Relaxed structures from a DFT study of interstitial O in a stack of amorphous Al2O3 between Mo(110) electrodes with 6.2 more O per nm²

They can include metastable forms and reference structures, such as a clean host or a free molecule. Learned potentials proposed many of the starting structures, and made any amorphous part.

A periodic cell (Al66Mo80O113), relaxed in r2SCAN:
259
Lattice="10.3305 0 0 -0.961 10.8722 0 -0.2995 -0.2662 28.168" pbc="T T T"
Mo 1.602 2.448 0.01
Mo 9.365 2.965 0.017
Mo 4.076 4.523 0.004
Mo 8.792 5.804 0.048
Mo 0.974 7.793 0.002
Mo 6.896 1.106 0.108
Mo 4.252 1.669 0.123
Mo 1.037 5.245 0.086
Mo 3.429 9.947 0.072
Mo 0.825 10.608 0.084
Mo 3.582 7.25 0.181
Mo -0.448 9.576 2.125
Mo 7.273 10.179 2.134
Mo 2.941 0.727 2.224
Mo 0.292 1.406 2.246
Mo 7.943 2.026 2.215
Mo 2.675 3.447 2.184
Mo 7.689 4.799 2.195
Mo 5.07 5.449 2.246
Mo 2.427 6.148 2.219
Mo -0.219 6.887 2.227
Mo 7.452 7.528 2.178
Mo 4.838 8.174 2.203
Mo 5.323 2.733 2.256
Mo -0.001 4.089 2.259
Mo 2.156 8.89 2.269
Mo 4.628 10.832 2.259
Mo 9.405 0.389 4.419
Mo 3.893 4.456 4.447
Mo 6.293 6.5 4.421
Mo 0.995 7.876 4.419
Mo 8.675 8.564 4.438
Mo 6.806 1.063 4.472
Mo 4.149 1.733 4.468
Mo 1.492 2.428 4.453
Mo 9.168 3.131 4.459
Mo 6.542 3.755 4.468
Mo 1.232 5.173 4.46
Mo 8.916 5.829 4.473
Mo 3.642 7.188 4.455
Mo 6.052 9.226 4.466
Mo 3.426 9.894 4.467
Mo 0.757 10.577 4.453
Mo 5.068 5.445 6.633
Mo 7.491 7.574 6.629
Mo -0.459 9.593 6.62
Mo 2.957 0.703 6.718
Mo 0.292 1.438 6.659
Mo 7.988 2.054 6.732
Mo 5.375 2.705 6.696
Mo 2.692 3.432 6.655
Mo 0.029 4.129 6.71
Mo 7.71 4.818 6.695
Mo 2.436 6.142 6.662
Mo -0.231 6.875 6.72
Mo 4.856 8.146 6.709
Mo 2.206 8.857 6.715
Mo 7.237 10.259 6.732
Mo 5.617 -0.038 6.793
Mo 8.814 5.998 8.769
Mo 6.15 6.258 8.802
Mo 0.975 8.014 8.795
Mo 9.686 0.565 8.862
Mo 4.221 1.662 8.887
Mo 1.578 2.421 8.918
Mo 9.229 3.338 8.92
Mo 3.936 4.328 8.873
Mo 1.34 5.144 8.867
Mo 6.028 8.834 8.921
Mo 8.713 8.819 8.927
Mo 0.881 10.579 8.865
Mo 6.618 3.619 8.956
Mo 3.538 9.767 8.962
Mo 3.574 7.138 9.07
Mo 6.851 1.194 9.24
O 7.516 7.381 10.036
O 7.21 10.344 9.979
O -0.309 5.048 10.132
O 2.619 1.145 10.179
O 1.71 6.701 10.206
O 4.973 0.38 10.293
O -0.038 2.168 10.299
O 2.339 3.89 10.272
O 4.629 5.764 10.255
O 4.506 8.557 10.413
O 6.534 4.258 10.948
O 7.386 1.478 11.372
Al 0.249 6.538 11.423
Al 3.582 0.428 11.653
Al 7.21 10.662 11.811
Al 2.758 3.363 11.893
Al 5.337 5.267 11.883
Al 7.67 7.395 11.874
Al 7.344 3.1 12.037
O 8.244 9.043 11.99
Al -0.099 2.173 12.11
O 0.455 8.197 12.073
O 3.996 2.115 12.159
O 8.939 6.255 12.199
O 5.991 6.913 12.318
O 1.133 10.494 12.315
O 9.756 0.512 12.411
Al 4.775 8.381 12.449
O 9.029 3.436 12.488
O 3.728 4.698 12.631
O 3.206 7.368 12.555
Al -0.53 9.782 12.572
O 3.449 9.954 12.616
O 0.951 5.527 12.701
Al 2.014 8.818 12.703
O 5.878 9.918 12.659
O 1.416 2.775 12.884
O 6.137 3.798 13.292
Al 9.578 4.946 13.399
Al 2.553 5.92 13.393
Al 4.779 2.635 13.682
Al 4.633 10.414 13.989
O 5.786 1.304 14.226
O 1.873 8.369 14.418
O 4.791 8.608 14.393
O -0.724 9.558 14.394
O 8.153 5.261 14.473
Al 1.804 3.261 14.725
O 3.426 2.451 14.804
O 0.111 4.138 14.811
Al 6.861 4.116 14.983
O 2.294 5.124 14.985
O 8.121 2.792 15.17
O 7.391 8.082 15.162
Al 0.347 8.474 15.263
O -0.294 6.854 15.428
Al 8.089 9.757 15.385
O 3.494 10.577 15.477
Al 8.182 6.559 15.639
O 6.124 5.88 15.783
Al 5.618 7.74 15.76
Al 2.928 8.956 15.761
Al 7.85 1.22 15.944
Al 4.745 1.531 15.991
O 5.515 3.386 15.963
O 1.026 2.357 16.123
Al 0.774 5.524 16.09
Al 9.628 3.168 16.205
O 3.905 7.67 16.477
O 1.304 9.121 16.647
O 6.32 0.961 16.857
O 8.949 9.312 17.022
O -0.442 4.647 17.188
Al 5.654 4.787 17.248
O 6.256 9.003 17.205
O 8.87 1.919 17.343
O 1.707 6.296 17.435
O 8.184 6.661 17.424
O 3.562 1.46 17.481
Al 1.788 1.735 17.554
O 7.243 4.091 17.842
Al 3.575 6.587 17.819
O 3.88 4.705 17.907
Al 7.738 8.294 17.86
Al 0.166 9.569 17.877
Al 5.593 10.461 17.957
O 5.429 6.492 18.195
O 1.24 0.325 18.404
Al 8.687 5.211 18.53
O 4.052 9.94 18.585
Al 7.795 2.465 18.7
Al 3.985 0.47 18.896
O 1.626 2.952 18.867
Al 1.076 6.76 19.034
O 7.389 0.527 19.234
Al 2.911 4.113 19.225
O 0.165 8.429 19.205
O 2.923 7.54 19.288
O 9.116 3.552 19.649
O -0.509 6.221 19.632
O 7.527 8.142 19.623
Al 6.231 6.776 19.706
O 2.007 10.255 19.884
O 2.037 5.444 20.015
O 7.454 5.606 19.968
O 4.916 1.272 20.087
Al 0.342 2.857 20.086
O 6.82 2.894 20.156
Al 3.282 9.073 20.158
Al 9.184 7.809 20.418
O 0.063 1.174 20.494
Al 1.424 -0.046 20.555
O 3.709 3.488 20.67
Al 6.403 0.389 20.763
O 4.871 6.585 20.816
Al 7.608 4.24 20.993
Al 3.095 6.51 20.978
Al 5.304 2.768 21.084
O 4.682 9.612 21.142
O -0.831 9.661 21.307
O 1.045 3.463 21.704
O 2.546 8.06 21.7
Al 9.431 0.389 21.771
O 6.872 10.479 21.857
O 2.142 0.589 21.998
O 6.03 4.345 21.984
O 6.027 1.507 22.206
Al 2.798 3.753 22.193
O 9.051 7.442 22.224
O 8.826 2.062 22.284
O 8.814 4.625 22.296
Al 5.813 9.146 22.426
O 3.346 5.447 22.456
Al 5.232 5.869 22.474
Al -0.394 3.356 22.722
O 6.206 7.448 22.716
Al -1 9.083 23.106
Al 7.362 1.932 23.207
Al 3.12 0.828 23.331
O 3.644 2.592 23.264
Al 8.883 6.055 23.294
Al 2.175 8.515 23.354
O -0.227 0.096 23.468
O 2.882 10.085 23.766
O 0.488 8.553 23.906
O 5.416 9.229 24.191
O 0.123 2.964 24.333
O 7.089 3.284 24.315
O -0.01 5.755 24.321
O 5.094 5.833 24.354
O 7.962 8.929 24.352
O 7.573 6.104 24.459
Al 6.62 7.689 24.55
O 7.428 0.853 24.594
O 2.471 7.272 24.626
Al 0.499 1.207 24.689
O 2.226 1.281 24.828
O 2.523 4.297 24.933
Al 3.445 5.838 25.045
Al 4.176 10.211 24.99
Al 6.429 4.778 25.054
Al 3.514 2.68 25.187
Al 0.653 7.248 25.213
Al 7.577 10.49 25.177
O 4.868 1.093 25.273
Al 0.766 4.406 25.316
Al 6.316 2.111 25.474
O 5.131 3.529 25.796
O 9.944 0.398 25.99
O 1.15 5.978 26.493
O 6.585 7.732 26.469
O -0.391 8.085 26.487
O 4.15 9.386 26.536
O 0.306 3.468 26.823
O 7.013 4.99 26.822
O 4.031 5.882 26.772
O 7.298 2.302 26.944
O 6.768 10.413 26.876
O 2.962 2.639 26.987
Mo 8.364 7.943 27.897
Mo 9.358 0.27 28.048
Mo 5.869 6.37 27.972
Mo 5.695 8.943 27.982
Mo 6.179 3.542 28.151

A periodic cell (Al66Mo80O114), relaxed in HSE06:
260
Lattice="10.3305 0 0 -0.961 10.8722 0 -0.2995 -0.2662 28.168" pbc="T T T"
Mo 1.605 2.441 0.034
Mo 9.39 2.939 0.041
Mo 6.501 3.798 0.007
Mo 0.973 7.775 0.023
Mo 6.909 1.125 0.137
Mo 4.256 1.666 0.131
Mo 1.017 5.253 0.103
Mo 8.806 5.813 0.068
Mo 3.453 9.922 0.11
Mo 0.828 10.609 0.127
Mo 3.608 7.236 0.209
Mo -0.431 9.572 2.14
Mo 2.951 0.715 2.218
Mo 7.946 2.011 2.224
Mo 2.689 3.426 2.178
Mo 7.699 4.795 2.208
Mo 5.076 5.42 2.238
Mo 2.439 6.127 2.213
Mo -0.208 6.881 2.24
Mo 7.462 7.518 2.192
Mo 4.843 8.159 2.209
Mo 7.277 10.168 2.151
Mo 0.298 1.396 2.257
Mo 5.327 2.727 2.254
Mo 0.004 4.074 2.257
Mo 2.158 8.873 2.277
Mo 4.628 10.818 2.262
Mo 9.418 0.38 4.41
Mo 1.506 2.419 4.441
Mo 3.911 4.448 4.428
Mo 6.306 6.492 4.416
Mo 3.656 7.173 4.438
Mo 1.007 7.863 4.401
Mo 8.684 8.554 4.44
Mo 3.44 9.882 4.447
Mo 0.762 10.57 4.445
Mo 6.82 1.063 4.466
Mo 4.161 1.724 4.457
Mo 9.186 3.123 4.453
Mo 6.555 3.744 4.455
Mo 1.249 5.162 4.457
Mo 8.933 5.811 4.469
Mo 6.064 9.217 4.457
Mo 0.299 1.429 6.649
Mo 2.706 3.422 6.644
Mo 5.088 5.434 6.615
Mo 2.446 6.126 6.638
Mo 7.506 7.555 6.6
Mo -0.452 9.577 6.598
Mo 2.966 0.696 6.687
Mo 7.996 2.038 6.703
Mo 5.387 2.703 6.684
Mo 0.045 4.111 6.698
Mo 7.73 4.81 6.674
Mo -0.224 6.865 6.71
Mo 4.87 8.136 6.675
Mo 2.209 8.849 6.685
Mo 7.247 10.242 6.704
Mo 5.621 -0.045 6.752
Mo 8.823 5.97 8.728
Mo 0.999 8.009 8.744
Mo 9.707 0.544 8.829
Mo 4.224 1.65 8.848
Mo 1.355 5.117 8.845
Mo 6.163 6.257 8.767
Mo 6.067 8.827 8.85
Mo 0.897 10.593 8.826
Mo 1.61 2.409 8.899
Mo 9.241 3.337 8.886
Mo 6.629 3.611 8.913
Mo 3.918 4.334 8.851
Mo 8.722 8.825 8.892
Mo 3.552 9.783 8.877
Mo 3.586 7.136 8.989
Mo 6.85 1.198 9.192
O 7.216 10.344 9.941
O 7.51 7.408 9.975
O -0.292 5.018 10.078
O 1.729 6.7 10.149
O 5.016 0.374 10.208
O 2.663 1.134 10.161
O -0.027 2.161 10.249
O 4.633 5.786 10.187
O 4.5 8.547 10.214
O 2.356 3.861 10.252
O 6.505 4.271 10.904
O 7.385 1.485 11.339
Al 0.253 6.541 11.371
Al 3.65 0.349 11.64
Al 2.811 3.256 11.85
Al 5.308 5.301 11.825
Al 7.662 7.406 11.813
Al 7.224 10.67 11.772
Al 7.334 3.119 11.981
O 8.256 9.045 11.972
Al -0.097 2.179 12.058
O 8.932 6.255 12.115
O 0.468 8.188 12.054
O 4.053 2.029 12.209
O 5.976 6.95 12.278
O 1.159 10.491 12.328
O 9.771 0.516 12.376
O 9.024 3.438 12.446
O 3.481 9.802 12.416
Al -0.505 9.787 12.537
O 3.725 4.64 12.57
O 3.24 7.302 12.616
Al 4.754 8.436 12.581
O 0.928 5.533 12.671
Al 2.039 8.789 12.654
O 5.917 9.943 12.694
O 1.431 2.758 12.851
O 6.124 3.826 13.259
Al 9.564 4.955 13.346
Al 2.551 5.838 13.341
Al 4.82 2.622 13.726
Al 5.178 10.447 14.309
O 5.914 1.397 14.394
O 8.159 5.375 14.424
O 1.921 8.473 14.395
O -0.737 9.559 14.389
O 4.872 8.618 14.466
Al 1.783 3.234 14.696
O 3.424 2.413 14.815
O 0.096 4.144 14.772
Al 6.801 4.283 14.926
O 2.296 5.076 14.954
O 8.072 2.978 15.109
O 7.829 -0.063 15.161
O 7.402 8 15.212
Al 0.418 8.53 15.24
O -0.206 6.901 15.444
Al 8.106 9.604 15.376
O 3.679 10.585 15.529
Al 8.334 6.572 15.667
Al 3.012 8.991 15.713
O 6.053 5.839 15.772
Al 5.63 7.675 15.84
Al 7.441 1.547 15.875
O 5.515 3.401 15.945
Al 4.649 1.542 16.042
O 0.982 2.369 16.118
Al 0.802 5.505 16.07
Al 9.57 3.186 16.155
O 3.892 7.661 16.482
O 1.336 9.186 16.629
O 8.928 9.342 17.003
O 6.172 1.103 17.054
O -0.48 4.669 17.137
O 8.711 1.931 17.215
O 6.259 9.025 17.231
Al 5.639 4.773 17.252
O 1.714 6.262 17.441
O 8.191 6.67 17.433
O 3.473 1.439 17.49
Al 1.711 1.738 17.57
Al 3.565 6.589 17.832
O 7.216 4.106 17.863
O 3.89 4.706 17.946
Al 7.737 8.305 17.876
Al 0.173 9.582 17.865
Al 5.596 10.495 17.98
O 5.435 6.513 18.174
O 1.133 0.337 18.4
Al 8.673 5.196 18.536
O 4.071 9.939 18.627
Al 7.753 2.454 18.68
Al 3.991 0.47 18.887
O 1.6 2.962 18.88
Al 1.065 6.748 19.028
Al 2.895 4.112 19.244
O 0.132 8.407 19.162
O 7.412 0.525 19.266
O 2.911 7.545 19.297
O 9.112 3.524 19.609
O -0.512 6.206 19.641
O 7.521 8.13 19.63
Al 6.224 6.769 19.702
O 1.968 10.253 19.822
O 2.034 5.45 20.023
O 7.451 5.605 19.976
O 4.91 1.272 20.084
Al 0.328 2.859 20.111
O 6.811 2.894 20.159
Al 3.265 9.088 20.169
Al 9.173 7.799 20.423
Al 1.413 -0.057 20.577
O 0.073 1.182 20.552
O 3.685 3.471 20.685
Al 6.394 0.39 20.775
O 4.872 6.586 20.821
Al 7.578 4.241 21.006
Al 3.091 6.522 20.98
Al 5.292 2.764 21.08
O 4.653 9.63 21.179
O -0.839 9.643 21.302
O 1.024 3.469 21.727
O 2.535 8.07 21.71
Al 9.408 0.393 21.795
O 6.855 10.476 21.876
O 2.193 0.524 22
O 6.007 4.345 21.979
O 6.008 1.513 22.209
Al 2.785 3.755 22.209
O 9.025 7.438 22.237
O 8.791 2.065 22.321
O 8.792 4.622 22.311
O 3.331 5.449 22.449
Al 5.206 5.863 22.496
Al 5.783 9.165 22.465
Al -0.416 3.353 22.747
O 6.136 7.462 22.775
Al -1.008 9.086 23.115
Al 7.316 1.948 23.239
O 3.607 2.592 23.294
Al 8.862 6.054 23.316
Al 3.105 0.819 23.363
Al 2.161 8.512 23.372
O -0.208 0.097 23.452
O 2.872 10.076 23.812
O 0.472 8.536 23.918
O 5.433 9.28 24.24
O 6.999 3.293 24.349
O 0.099 2.963 24.358
O -0.042 5.748 24.359
O 5.054 5.773 24.367
O 7.955 8.947 24.364
O 7.542 6.111 24.473
O 7.393 0.874 24.629
O 2.454 7.261 24.635
Al 6.626 7.712 24.581
Al 0.464 1.197 24.707
O 2.191 1.273 24.844
O 2.504 4.291 24.964
Al 4.165 10.237 25.026
Al 6.403 4.796 25.11
Al 3.42 5.833 25.08
Al 3.475 2.667 25.219
Al 0.641 7.242 25.239
Al 7.51 10.482 25.219
O 4.83 1.125 25.287
Al 0.747 4.4 25.351
Al 6.289 2.12 25.535
O 5.104 3.542 25.936
O 9.897 0.388 25.991
O 1.157 5.975 26.518
O 6.592 7.742 26.499
O -0.394 8.075 26.521
O 4.166 9.439 26.574
O 4.042 5.9 26.791
O 0.301 3.458 26.86
O 7.03 4.997 26.863
O 6.759 10.419 26.927
O 7.318 2.308 26.971
O 2.937 2.625 27.017
Mo 8.384 7.925 27.926
Mo 5.88 6.389 27.995
Mo 5.698 8.942 28.011
Mo 9.362 0.284 28.056
Mo 3.846 4.25 28.118

A periodic cell (Al66Mo80O114), relaxed in HSE06:
260
Lattice="10.3305 0 0 -0.961 10.8722 0 -0.2995 -0.2662 28.168" pbc="T T T"
Mo 1.629 2.464 0.049
Mo 6.529 3.815 0.009
Mo 0.998 7.799 0.021
Mo 6.958 1.142 0.13
Mo 4.282 1.685 0.137
Mo 9.415 2.968 0.059
Mo 1.048 5.279 0.107
Mo 8.829 5.843 0.07
Mo 3.499 9.942 0.093
Mo 0.854 10.626 0.13
Mo 3.641 7.271 0.21
Mo -0.398 9.595 2.145
Mo 2.99 0.729 2.218
Mo 7.976 2.033 2.231
Mo 5.359 2.749 2.247
Mo 2.722 3.447 2.182
Mo 7.727 4.822 2.212
Mo 5.101 5.442 2.237
Mo 2.469 6.147 2.216
Mo -0.181 6.902 2.248
Mo 7.488 7.543 2.197
Mo 4.872 8.183 2.214
Mo 7.307 10.187 2.162
Mo 0.331 1.417 2.271
Mo 0.032 4.098 2.264
Mo 2.188 8.89 2.285
Mo 4.661 10.835 2.263
Mo 9.444 0.394 4.416
Mo 1.533 2.427 4.45
Mo 3.937 4.462 4.429
Mo 6.326 6.516 4.43
Mo 1.039 7.876 4.404
Mo 6.843 1.078 4.474
Mo 4.185 1.735 4.467
Mo 9.21 3.143 4.458
Mo 6.576 3.769 4.463
Mo 1.282 5.18 4.462
Mo 8.957 5.83 4.479
Mo 3.685 7.189 4.459
Mo 8.707 8.567 4.456
Mo 6.084 9.236 4.477
Mo 3.469 9.894 4.466
Mo 0.793 10.573 4.457
Mo 0.333 1.434 6.648
Mo 5.116 5.465 6.646
Mo 7.53 7.584 6.631
Mo -0.411 9.589 6.593
Mo 3.001 0.702 6.713
Mo 8.021 2.044 6.692
Mo 5.399 2.716 6.683
Mo 2.733 3.441 6.652
Mo 0.071 4.115 6.697
Mo 7.742 4.839 6.685
Mo 2.467 6.132 6.654
Mo -0.197 6.864 6.72
Mo 4.895 8.154 6.721
Mo 2.239 8.853 6.715
Mo 7.263 10.262 6.724
Mo 5.645 -0.037 6.802
Mo 8.861 5.967 8.746
Mo 9.718 0.525 8.828
Mo 9.269 3.286 8.849
Mo 6.153 6.277 8.841
Mo 1.005 8.013 8.77
Mo 0.902 10.585 8.847
Mo 4.221 1.649 8.889
Mo 1.632 2.408 8.915
Mo 6.634 3.596 8.869
Mo 3.895 4.331 8.869
Mo 1.357 5.133 8.868
Mo 6.046 8.811 8.943
Mo 8.735 8.772 8.867
Mo 3.571 9.779 8.967
Mo 3.592 7.145 9.05
Mo 6.83 1.247 9.182
O -0.336 4.868 10.001
O 7.453 10.182 10.025
O 7.534 7.484 10.071
O 2.663 1.126 10.192
O -0.015 2.122 10.234
O 4.623 5.751 10.225
O 1.686 6.714 10.213
O 4.994 0.388 10.292
O 2.35 3.869 10.284
O 4.46 8.533 10.402
O 6.573 4.319 10.827
O 7.413 1.495 11.287
Al 0.331 6.723 11.489
Al 7.192 10.739 11.733
Al 3.68 0.45 11.766
Al 7.351 3.139 11.914
Al 2.819 3.314 11.902
Al 5.35 5.231 11.854
Al 7.657 7.386 11.897
Al -0.077 2.174 12.033
O 9 6.286 12.053
O 0.483 8.344 12.15
O 9.773 0.492 12.343
O 4.07 2.133 12.303
O 5.976 6.885 12.27
O 9.039 3.435 12.384
Al 4.736 8.394 12.451
O 5.853 9.939 12.476
O 1.206 10.609 12.475
O 3.722 4.705 12.636
O 8.153 8.988 12.552
O 0.945 5.582 12.696
O 3.141 7.405 12.738
Al -0.421 9.874 12.686
O 3.502 9.943 12.716
O 1.423 2.756 12.842
Al 2.025 8.907 12.946
O 6.141 3.865 13.149
Al 9.61 4.935 13.291
Al 2.545 5.872 13.422
Al 4.798 2.779 13.94
Al 4.929 10.376 14.092
O 8.202 5.379 14.33
O 5.041 8.549 14.313
O 5.748 1.337 14.396
Al 7.828 9.461 14.368
O -0.739 9.692 14.481
O 1.689 8.529 14.63
Al 1.721 3.159 14.729
O 0.066 4.05 14.711
Al 6.842 4.325 14.807
O 7.705 -0.127 14.86
O 3.324 2.308 14.886
O 7.989 2.916 15.004
O 2.25 5.022 14.98
O 7.465 7.993 15.211
O -0.242 6.885 15.499
O 3.598 10.396 15.499
O 5.424 3.547 15.639
Al 7.33 1.428 15.699
O 6.152 5.885 15.713
Al 8.313 6.521 15.65
Al 0.149 8.653 15.653
Al 5.655 7.713 15.77
Al 2.836 8.904 15.92
Al 4.465 1.25 15.974
O 0.887 2.262 16.128
Al 9.495 3.073 16.066
Al 0.753 5.479 16.059
O 3.904 7.591 16.407
O 6.061 1.047 16.945
O -0.55 4.564 17.029
O 1.413 9.137 16.956
O 8.582 1.843 17.102
Al 5.601 4.765 17.119
O 9.27 9.06 17.127
O 6.262 8.999 17.191
O 1.706 6.194 17.434
O 8.129 6.584 17.414
O 3.339 1.272 17.461
Al 1.578 1.624 17.608
Al 7.809 8.307 17.733
O 7.127 4.045 17.784
Al 3.556 6.524 17.78
O 3.867 4.619 17.854
Al 5.546 10.454 17.91
O 5.396 6.417 18.123
Al 0.281 9.454 18.244
Al 8.635 5.06 18.388
O 1.031 0.284 18.597
Al 7.668 2.369 18.599
O 4.021 9.89 18.581
Al 3.926 0.395 18.883
O 1.556 2.937 18.853
Al 1.092 6.634 19.045
O 7.336 0.518 19.193
Al 2.895 4.053 19.185
O 2.94 7.488 19.266
O 9.022 3.449 19.523
O -0.459 5.896 19.462
O 7.532 8.077 19.513
O 0.141 8.176 19.462
Al 6.226 6.751 19.602
O 1.888 10.161 19.817
O 4.862 1.227 20.044
O 2.082 5.399 20.015
O 7.541 5.669 20.015
Al 0.282 2.937 20.095
O 6.74 2.899 20.077
Al 3.246 9.033 20.151
Al 9.016 7.274 20.274
Al 1.373 0.073 20.632
Al 6.367 0.366 20.737
O 0.027 1.312 20.654
O 3.668 3.444 20.651
O 4.918 6.553 20.775
Al 5.26 2.738 21.032
Al 7.578 4.192 20.954
Al 3.141 6.493 20.95
O 4.657 9.598 21.119
O -0.814 9.88 21.481
O 0.997 3.546 21.721
O 2.592 8.042 21.7
Al 9.378 0.452 21.87
O 2.287 0.727 21.937
O 6.027 4.314 21.946
O 6.823 10.503 21.853
O 9.037 7.379 22.121
O 5.953 1.498 22.174
Al 2.777 3.761 22.174
O 8.697 2.127 22.335
O 8.792 4.637 22.267
O 3.367 5.442 22.424
Al 5.787 9.139 22.409
Al 5.243 5.843 22.463
Al -0.438 3.36 22.743
O 6.178 7.441 22.728
Al -1.01 9.01 23.014
Al 7.228 1.961 23.24
O 3.626 2.671 23.315
Al 8.857 6.05 23.293
Al 2.183 8.528 23.344
Al 3.15 0.887 23.357
O 9.947 0.243 23.626
O 2.869 10.112 23.784
O 0.472 8.54 23.862
O 5.392 9.225 24.172
O -0.047 5.79 24.349
O 7.974 8.946 24.286
O 0.095 3.034 24.366
O 6.946 3.299 24.366
O 5.069 5.777 24.351
O 7.55 6.123 24.463
Al 6.626 7.737 24.549
O 7.342 0.858 24.629
O 2.457 7.292 24.628
Al 0.485 1.302 24.773
O 2.207 1.325 24.832
O 2.514 4.336 25
Al 4.209 10.276 24.973
Al 6.412 4.824 25.124
Al 3.439 5.87 25.066
Al 7.679 10.579 25.082
O 4.818 1.17 25.247
Al 3.476 2.711 25.222
Al 0.641 7.28 25.222
Al 0.753 4.458 25.357
Al 6.285 2.127 25.57
O 5.112 3.577 26.021
O 9.973 0.448 26.07
O 1.143 6.012 26.515
O 6.616 7.767 26.48
O -0.367 8.126 26.517
O 4.215 9.523 26.553
O 4.066 5.949 26.778
O 0.328 3.479 26.868
O 7.059 5.027 26.868
O 6.842 10.445 26.902
O 7.359 2.337 26.97
O 2.952 2.639 27.026
Mo 8.412 7.956 27.92
Mo 5.906 6.431 27.988
Mo 5.746 8.99 27.987
Mo 9.381 0.296 28.071
Mo 3.882 4.282 28.084
